Relaxed point defects in Zr2GaC (P63/mmc)

Each is one defect in a periodic cell, named by the atoms that it adds and removes. Nearby atoms may have rearranged, and its site needn't be the most stable one. Unless it was free, the lattice is the bulk crystal's, which may come from another functional.

One interstitial Br atom (BrC18Ga18Zr36), relaxed in r2SCAN with the lattice free:
73
Lattice="5.0211 8.6968 0 5.0206 -8.6965 0 0 0 -14.1047" pbc="T T T"
C 1.685 -2.822 -14.081
C 5.028 -2.83 -14.065
C 8.367 -2.819 -14.083
C 6.707 0.078 -14.065
C 5.029 2.969 -14.081
Zr 1.691 1.036 -12.961
Zr 5.051 -4.785 -12.858
Zr 3.345 -1.841 -12.857
Zr 5.009 1.041 -12.857
Zr 8.412 1.036 -12.858
Zr 3.347 3.929 -12.872
Zr 5.034 6.852 -12.872
Zr 6.707 -1.861 -12.815
Zr 6.712 3.934 -12.849
Ga 5.127 -6.746 -10.606
Ga 6.707 -3.862 -10.606
Ga 3.413 -3.786 -10.606
Ga 4.972 -0.859 -10.606
Ga 8.44 -0.859 -10.606
Ga 1.678 -0.789 -10.606
Ga 3.265 1.959 -10.606
Ga 6.727 1.955 -10.606
Ga 4.983 4.933 -10.606
Zr 5.051 -4.785 -8.354
Zr 6.707 -1.861 -8.397
Zr 3.345 -1.841 -8.355
Zr 5.009 1.041 -8.355
Zr 8.412 1.036 -8.354
Zr 6.712 3.934 -8.363
Zr 1.691 1.036 -8.251
Zr 3.347 3.929 -8.34
Zr 5.034 6.852 -8.34
C 3.372 -5.733 -7.095
C 1.685 -2.822 -7.131
C 5.028 -2.83 -7.147
C 8.367 -2.819 -7.129
C 6.707 0.078 -7.147
C 5.029 2.969 -7.131
C 5.045 -8.632 -7.023
C 6.719 -5.733 -7.023
C 3.352 0.076 -7.017
Zr 3.378 -3.785 -5.871
Zr 5.062 -0.911 -5.874
Zr 6.709 1.984 -5.871
Zr 4.994 -6.67 -5.786
Zr 6.683 -3.765 -5.848
Zr 1.688 -0.977 -5.773
Zr 8.344 -0.888 -5.848
Zr 3.433 2.045 -5.773
Zr 5.022 4.91 -5.849
Ga 4.922 -4.66 -3.554
Ga 3.883 -2.059 -3.554
Ga 6.747 -1.883 -3.554
Ga 5.467 0.685 -3.554
Br 1.771 0.989 -3.554
Ga 8.239 1.085 -3.554
Ga 5.525 3.187 -3.554
Ga 3.189 4.297 -3.554
Ga 6.766 5.336 -3.554
Ga 4.636 6.804 -3.554
Zr 4.994 -6.67 -1.321
Zr 6.683 -3.765 -1.259
Zr 1.688 -0.977 -1.334
Zr 8.344 -0.888 -1.259
Zr 3.433 2.045 -1.334
Zr 5.022 4.91 -1.258
Zr 3.378 -3.785 -1.237
Zr 5.062 -0.911 -1.233
Zr 6.709 1.984 -1.237
C 5.045 -8.632 -0.085
C 6.719 -5.733 -0.085
C 3.352 0.076 -0.09
C 3.372 -5.733 -0.012
